Relaxed point defects in MgSbNi6 (Fm-3m)

Each is one defect in a periodic cell, named by the atoms that it adds and removes. Nearby atoms may have rearranged, and its site needn't be the most stable one. Unless it was free, the lattice is the bulk crystal's, which may come from another functional.

One interstitial H atom (HMgNi6Sb), relaxed in r2SCAN with the lattice free:
9
Lattice="3.663 0 -3.663 -3.663 -3.663 0 0 3.663 -3.663" pbc="T T T"
Ni 1.702 1.7 -7.281
Mg 3.533 3.531 -7.262
Ni 1.702 -0.151 -5.431
Ni -0.149 1.7 -5.431
H 1.702 1.7 -5.431
Ni 3.552 1.7 -5.431
Ni 1.702 3.55 -5.431
Sb -0.13 -0.132 -3.599
Ni 1.702 1.7 -3.58
